Relaxed crystal structures

TmNiGe3 (Cmmm), relaxed in r2SCAN+rVV10:
{"group": "Cmmm", "cell": {"a": 4.031, "b": 21.33, "c": 4.012}, "sites": [["Tm", "4i", 0, 0.1684, 0], ["Ni", "4j", 0, 0.3888, 0.5], ["Ge", "4i", 0, 0.4426, 0], ["Ge", "4j", 0, 0.0577, 0.5], ["Ge", "4j", 0, 0.2832, 0.5]]}

Y2Ru3Ge5 (Ibam), relaxed in r2SCAN+rVV10:
{"group": "Ibam", "cell": {"a": 9.791, "b": 12.38, "c": 5.732}, "sites": [["Y", "8j", 0.2312, 0.3612, 0], ["Ru", "4a", 0, 0, 0.25], ["Ru", "8j", 0.0921, 0.6471, 0], ["Ge", "4b", 0.5, 0, 0.25], ["Ge", "8g", 0, 0.2077, 0.25], ["Ge", "8j", 0.1744, 0.0889, 0]]}

MgCoGe (P4/nmm), relaxed in PBEsol:
{"group": "P4/nmm", "origin": 2, "cell": {"a": 3.842, "c": 6.121}, "sites": [["Mg", "2c", 0.25, 0.25, 0.3214], ["Co", "2a", 0.75, 0.25, 0], ["Ge", "2c", 0.25, 0.25, 0.7768]]}

LaRhGe2 (Cmcm), relaxed in r2SCAN+rVV10:
{"group": "Cmcm", "cell": {"a": 4.382, "b": 17.216, "c": 4.34}, "sites": [["La", "4c", 0, 0.1082, 0.25], ["Rh", "4c", 0, 0.3191, 0.25], ["Ge", "4c", 0, 0.4588, 0.25], ["Ge", "4c", 0, 0.7499, 0.25]]}

LuRhGe2 (Cmcm), no spin, relaxed in r2SCAN+rVV10:
{"group": "Cmcm", "cell": {"a": 4.011, "b": 17.002, "c": 4.291}, "sites": [["Lu", "4c", 0, 0.1067, 0.25], ["Rh", "4c", 0, 0.3256, 0.25], ["Ge", "4c", 0, 0.4639, 0.25], ["Ge", "4c", 0, 0.7444, 0.25]]}

NdNiGe3 (Cmmm), relaxed in r2SCAN+rVV10:
{"group": "Cmmm", "cell": {"a": 4.114, "b": 21.651, "c": 4.146}, "sites": [["Nd", "4i", 0, 0.1682, 0], ["Ni", "4j", 0, 0.3915, 0.5], ["Ge", "4i", 0, 0.4434, 0], ["Ge", "4j", 0, 0.0567, 0.5], ["Ge", "4j", 0, 0.2841, 0.5]]}

IrGe4 (P3121), relaxed in r2SCAN+rVV10:
{"group": "P3_121", "cell": {"a": 6.211, "c": 7.781}, "sites": [["Ir", "3a", 0.3169, 0, "1/3"], ["Ge", "3b", 0.0758, 0, "5/6"], ["Ge", "3b", 0.616, 0, "5/6"], ["Ge", "6c", 0.2193, 0.4816, 0.9501]]}

PrCoGe2 (Cmcm), relaxed in r2SCAN+rVV10:
{"group": "Cmcm", "cell": {"a": 4.255, "b": 16.647, "c": 4.195}, "sites": [["Pr", "4c", 0, 0.1088, 0.25], ["Co", "4c", 0, 0.3176, 0.25], ["Ge", "4c", 0, 0.4548, 0.25], ["Ge", "4c", 0, 0.7499, 0.25]]}

LuRuGe (Pnma), relaxed in r2SCAN+rVV10:
{"group": "Pnma", "cell": {"a": 6.849, "b": 4.299, "c": 7.176}, "sites": [["Lu", "4c", 0.0076, 0.25, 0.1912], ["Ru", "4c", 0.3433, 0.25, 0.9389], ["Ge", "4c", 0.2065, 0.25, 0.6089]]}

LuRhGe (Pnma), relaxed in r2SCAN+rVV10:
{"group": "Pnma", "cell": {"a": 6.715, "b": 4.203, "c": 7.475}, "sites": [["Lu", "4c", -0.0074, 0.25, 0.1947], ["Rh", "4c", 0.3441, 0.25, 0.935], ["Ge", "4c", 0.2158, 0.25, 0.6092]]}

ScRhGe (P-62m), relaxed in r2SCAN+rVV10:
{"group": "P-62m", "cell": {"a": 6.646, "c": 3.824}, "sites": [["Sc", "3f", 0.4193, 0, 0], ["Rh", "3g", 0.7563, 0, 0.5], ["Ge", "1a", 0, 0, 0], ["Ge", "2d", "1/3", "2/3", 0.5]]}

DyIrGe2 (Immm), relaxed in r2SCAN+rVV10:
{"group": "Immm", "cell": {"a": 4.236, "b": 8.803, "c": 15.999}, "sites": [["Dy", "4g", 0, 0.2397, 0], ["Dy", "4i", 0, 0, 0.2055], ["Ir", "8l", 0, 0.2488, 0.3549], ["Ge", "4i", 0, 0, 0.4227], ["Ge", "4j", 0.5, 0, 0.0765], ["Ge", "8l", 0, 0.3466, 0.2013]]}

Sm2Ru3Ge5 (Ibam), relaxed in r2SCAN+rVV10:
{"group": "Ibam", "cell": {"a": 9.856, "b": 12.402, "c": 5.79}, "sites": [["Sm", "8j", 0.2314, 0.3627, 0], ["Ru", "4a", 0, 0, 0.25], ["Ru", "8j", 0.0927, 0.6463, 0], ["Ge", "4b", 0.5, 0, 0.25], ["Ge", "8g", 0, 0.209, 0.25], ["Ge", "8j", 0.1722, 0.0904, 0]]}
